Tetragonal Ra2SeF2 from first principles

This crystal was derived from Ra2TeF2 (I4/mmm; itself a constructed crystal) by replacing Te by Se.

How was it computed?
We optimised the atoms and lattice with plane-wave r2SCAN in our DFT code, keeping the symmetry. We then ran the hybrid HSE06 (VASP) on the result. For comparison we relaxed it with PBEsol (VASP).

Computing times, on virtual CPUs of a shared AMD EPYC server
Method | k-points | One run
r2SCAN (our DFT code) | 7×7×7 | 56 s on 1 CPU
PBEsol (VASP) | 7×7×7 | not given
r2SCAN+SOC (our DFT code) | 7×7×7 | 73 s on 1 CPU
MS-PBEl (VASP) | 7×7×7 | not given
HSE06 (VASP) | 4×4×4 | not given
DD-PBE0 (our DFT code) | 4×4×4 | 54 s on 2 CPUs
One run is the wall time to compute the 5-atom cell from scratch, at fixed geometry with those k-points, plus any analysis of its bands, orbitals and charges, which differs between methods. One run of DD-PBE0 (our DFT code) leaves out the run for its permittivity. Semilocal runs correct the energies, forces and stresses of HSE06 (VASP) for a coarse k-mesh, and a single run's time leaves them out.

Spin-orbit coupling is left out of the properties listed below, though the crystal holds Ra. The HSE06 k-mesh is coarse, which can put its gap about 0.05 eV off.

Where are the atoms?
The crystal is tetragonal (I4/mmm). Its primitive cell in extended XYZ format, in Å:
5
Lattice="0 4.3222 0 4.3222 0 0 2.1611 2.1611 -7.132" pbc="T T T"
F 2.161 4.322 -3.566
F 4.322 2.161 -3.566
Se 0 0 0
Ra 2.161 2.161 -1.926
Ra 4.322 4.322 -5.206

Ra has 4 F at 2.71 and 4 Se at 3.61 Å.

What is known of its stability?
At 0 K, r2SCAN finds no imaginary vibration at the zone centre, though the machine-learned potential PET-MAD-S 1.6 finds almost no stiffness against one strain.

What does the calculation predict?
Band gap (eV): r2SCAN gives 3.28, HSE06 gives 3.64, PBEsol gives 2.70
Formation energy (eV/atom): r2SCAN gives −3.320, PBEsol gives −3.023
Volume per atom (Å³): r2SCAN gives 26.65, PBEsol gives 25.60
Mean static permittivity: r2SCAN gives 12.4, PBEsol gives 12.9
Bulk modulus (GPa): PBEsol gives 44
Harmonic-mean electron mass (m_e): r2SCAN gives 0.266, HSE06 gives 0.255, PBEsol gives 0.240

In r2SCAN the valence edge is mainly Se p; the conduction edge is mainly Ra s.